Relaxed surfaces of C (Fd-3m)

Miller indices refer to the conventional cell with roughly a = 3.6 Å. A slab's termination, or an adsorbate's site, needn't be the most stable one. Unless it was free, the lattice is the bulk crystal's, which may come from another functional.

A (211) slab (C60), relaxed in r2SCAN:
60
Lattice="5.0351 0 0 2.5175 6.1667 0 0 0 23.1945" pbc="T T F"
C 0.63 0.672 6.51
C 4.35 5.974 6.521
C 6.98 5.974 6.521
C 2.396 4.698 6.684
C 3.899 4.698 6.684
C 3.147 0.322 7.08
C 3.147 1.803 7.219
C 5.665 1.854 7.19
C 1.907 2.358 7.81
C 4.387 2.358 7.81
C 1.92 3.902 7.894
C 4.374 3.902 7.894
C 5.665 4.398 8.589
C 5.665 5.919 8.635
C 3.147 4.37 8.74
C 3.147 5.846 8.88
C 1.886 0.272 9.362
C 4.409 0.272 9.362
C 1.882 1.811 9.364
C 4.413 1.811 9.364
C 3.147 2.31 10.088
C 5.665 2.323 10.081
C 5.665 3.862 10.091
C 3.147 3.836 10.151
C 1.887 4.367 10.845
C 4.407 4.367 10.845
C 4.413 5.908 10.873
C 6.917 5.908 10.873
C 0.63 0.255 11.58
C 3.147 0.26 11.584
C 3.147 1.791 11.563
C 5.665 1.796 11.567
C 1.895 2.311 12.274
C 4.399 2.311 12.274
C 1.89 3.851 12.302
C 4.405 3.851 12.302
C 5.665 4.382 12.996
C 3.147 4.356 13.056
C 3.147 5.895 13.066
C 5.665 5.909 13.059
C 1.882 0.24 13.783
C 4.413 0.24 13.783
C 1.886 1.78 13.785
C 4.409 1.78 13.785
C 5.665 2.372 14.266
C 5.665 3.848 14.406
C 3.147 2.299 14.512
C 3.147 3.82 14.558
C 1.856 4.316 15.252
C 4.438 4.316 15.252
C 4.425 5.86 15.337
C 6.905 5.86 15.337
C 3.147 0.249 15.928
C 0.63 0.197 15.957
C 3.147 1.729 16.067
C 4.913 3.52 16.462
C 6.416 3.52 16.462
C 0.63 1.38 16.636
C 1.832 2.244 16.626
C 4.462 2.244 16.626

A (311) slab (C56), relaxed in r2SCAN:
56
Lattice="4.3605 0 0 1.4535 4.8207 0 0 0 27.2436" pbc="T T F"
C 1.51 0.997 6.67
C 2.558 4.345 6.669
C 4.777 1.78 6.884
C 5.572 4.283 6.891
C 3.854 0.793 7.465
C 4.771 3.16 7.508
C 2.494 1.192 7.794
C 3.315 3.624 7.773
C 2.536 2.526 8.569
C 1.814 0.098 8.671
C 0.353 0.537 8.929
C 1.101 2.956 8.896
C 4.724 1.859 9.698
C 5.443 4.266 9.707
C 3.269 2.298 9.946
C 3.994 4.705 9.99
C 2.542 1.206 10.773
C 3.264 3.606 10.775
C 1.09 1.64 11.046
C 1.814 4.045 11.05
C 0.363 0.543 11.85
C 1.087 2.952 11.852
C 3.27 0.984 12.117
C 3.994 3.388 12.118
C 3.268 2.295 12.925
C 3.995 4.706 12.922
C 1.088 0.324 13.192
C 1.815 2.733 13.193
C 1.088 1.638 13.997
C 1.815 4.048 13.997
C 3.995 2.076 14.265
C 4.723 4.486 14.268
C 3.27 0.984 15.071
C 3.994 3.387 15.072
C 1.816 1.42 15.338
C 2.541 3.829 15.339
C 1.089 0.326 16.14
C 1.814 2.731 16.143
C 4 0.766 16.415
C 4.722 3.166 16.417
C 3.995 2.074 17.244
C 4.724 4.488 17.199
C 1.821 0.106 17.483
C 2.54 2.513 17.492
C 1.803 1.416 18.293
C 2.551 3.835 18.261
C 5.45 4.273 18.519
C 4.728 1.846 18.621
C 3.948 0.748 19.416
C 4.77 3.179 19.396
C 2.493 1.212 19.682
C 3.41 3.578 19.724
C 1.692 0.089 20.299
C 2.487 2.592 20.306
C 0.346 0.027 20.521
C 1.393 3.375 20.52

A (110) slab (C48), relaxed in r2SCAN:
48
Lattice="2.5175 0 0 0 7.1207 0 0 0 28.1252" pbc="T T F"
C 1.888 0.351 6.641
C 0.629 6.769 6.641
C 1.888 1.686 7.239
C 0.629 5.434 7.239
C 0.629 2.222 7.677
C 1.888 4.898 7.677
C 0.629 3.119 8.902
C 1.888 4.002 8.902
C 1.888 0.341 9.295
C 0.629 6.779 9.295
C 1.888 1.422 10.276
C 0.629 2.274 10.25
C 1.888 4.847 10.25
C 0.629 5.699 10.276
C 0.629 3.124 11.53
C 1.888 3.996 11.53
C 1.888 0.45 11.563
C 0.629 6.67 11.563
C 1.888 1.335 12.812
C 0.629 2.223 12.794
C 1.888 4.898 12.794
C 0.629 5.785 12.812
C 0.629 3.116 14.049
C 1.888 4.005 14.049
C 1.888 0.444 14.076
C 0.629 6.676 14.076
C 1.888 1.337 15.331
C 0.629 2.225 15.313
C 1.888 4.896 15.313
C 0.629 5.783 15.331
C 1.888 0.436 16.595
C 0.629 3.11 16.562
C 1.888 4.011 16.562
C 0.629 6.685 16.595
C 0.629 2.138 17.849
C 1.888 4.982 17.849
C 1.888 1.287 17.875
C 0.629 5.834 17.875
C 0.629 3.219 18.83
C 1.888 3.902 18.83
C 1.888 0.441 19.223
C 0.629 6.679 19.223
C 1.888 1.338 20.448
C 0.629 5.783 20.448
C 0.629 1.874 20.886
C 1.888 5.247 20.886
C 0.629 3.209 21.484
C 1.888 3.912 21.484

A (310) slab (C76), relaxed in r2SCAN:
76
Lattice="5.6294 0 0 0 7.1207 0 0 0 23.7158" pbc="T T F"
C 4.765 1.843 6.829
C 1.95 3.498 6.829
C 0.14 0.767 7.176
C 3.512 1.408 7.188
C 0.697 3.933 7.189
C 2.955 4.574 7.176
C 2.333 2.235 7.574
C 5.148 3.106 7.575
C 5.084 6.848 7.75
C 2.27 5.613 7.752
C 3.825 0.333 8.131
C 1.158 1.368 8.129
C 3.973 3.974 8.13
C 1.011 5.008 8.131
C 5.589 5.849 8.735
C 2.775 6.613 8.737
C 0.029 2.239 8.798
C 2.844 3.102 8.796
C 1.676 0.435 9.274
C 4.492 4.907 9.275
C 4.508 1.339 9.355
C 1.695 4 9.357
C 3.383 2.216 9.903
C 0.57 3.125 9.907
C 3.373 5.771 9.888
C 0.557 6.69 9.883
C 2.248 1.325 10.433
C 5.064 4.017 10.434
C 5.064 0.443 10.456
C 2.25 4.896 10.457
C 1.13 2.219 11.023
C 3.943 3.122 11.015
C 1.123 5.793 11.007
C 3.94 6.668 11.015
C 2.808 0.442 11.565
C 5.627 1.332 11.581
C 2.817 4.004 11.584
C 5.627 4.902 11.568
C 4.505 2.228 12.135
C 4.506 5.779 12.147
C 1.686 6.677 12.132
C 1.695 3.118 12.151
C 0.56 0.438 12.701
C 3.373 1.342 12.692
C 0.564 4.013 12.701
C 3.38 4.888 12.709
C 2.256 2.235 13.283
C 5.069 3.118 13.26
C 2.253 5.785 13.259
C 5.069 6.664 13.282
C 3.934 0.436 13.809
C 1.121 1.344 13.813
C 3.947 3.991 13.833
C 1.131 4.91 13.828
C 5.625 2.221 14.36
C 2.827 3.126 14.442
C 0.012 5.774 14.441
C 2.808 6.681 14.359
C 1.66 0.458 14.92
C 4.474 1.322 14.918
C 1.729 4.068 14.979
C 4.544 4.832 14.981
C 3.345 2.193 15.587
C 0.678 3.227 15.585
C 3.493 5.673 15.585
C 0.53 6.707 15.586
C 5.049 3.833 15.966
C 2.233 5.068 15.964
C 4.985 0.454 16.14
C 2.171 1.325 16.142
C 0.992 2.152 16.528
C 4.364 2.793 16.54
C 1.548 6.107 16.539
C 3.806 6.748 16.527
C 2.553 0.062 16.887
C 5.368 1.717 16.886

A (221) slab (C36), relaxed in r2SCAN with the first 14 atoms held:
36
Lattice="2.5175 0 0 0 7.5526 0 0 0 23.4043" pbc="T T F"
C 0.629 2.518 9.774
C 0.629 5.455 10.07
C 1.888 4.615 10.367
C 1.888 0 10.664
C 0.629 6.713 10.96
C 0.629 2.098 11.257
C 1.888 1.259 11.554
C 1.888 4.196 11.85
C 0.629 3.357 12.147
C 0.629 6.294 12.444
C 1.888 5.455 12.741
C 1.888 0.839 13.037
C 0.629 0 13.334
C 0.629 2.937 13.631
C 0.629 2.082 6.49
C 0.629 0.622 6.648
C 1.888 2.772 6.598
C 1.888 7.53 6.913
C 1.888 4.074 7.242
C 0.629 4.678 7.59
C 1.888 6.744 8.224
C 0.629 5.891 8.493
C 0.629 1.234 9.024
C 1.888 0.449 9.169
C 1.888 3.316 9.623
C 1.888 2.139 13.781
C 1.888 5.005 14.235
C 0.629 4.221 14.38
C 0.629 7.116 14.912
C 1.888 6.263 15.18
C 0.629 0.777 15.814
C 1.888 1.381 16.163
C 1.888 5.478 16.491
C 1.888 2.683 16.807
C 0.629 4.833 16.756
C 0.629 3.373 16.914
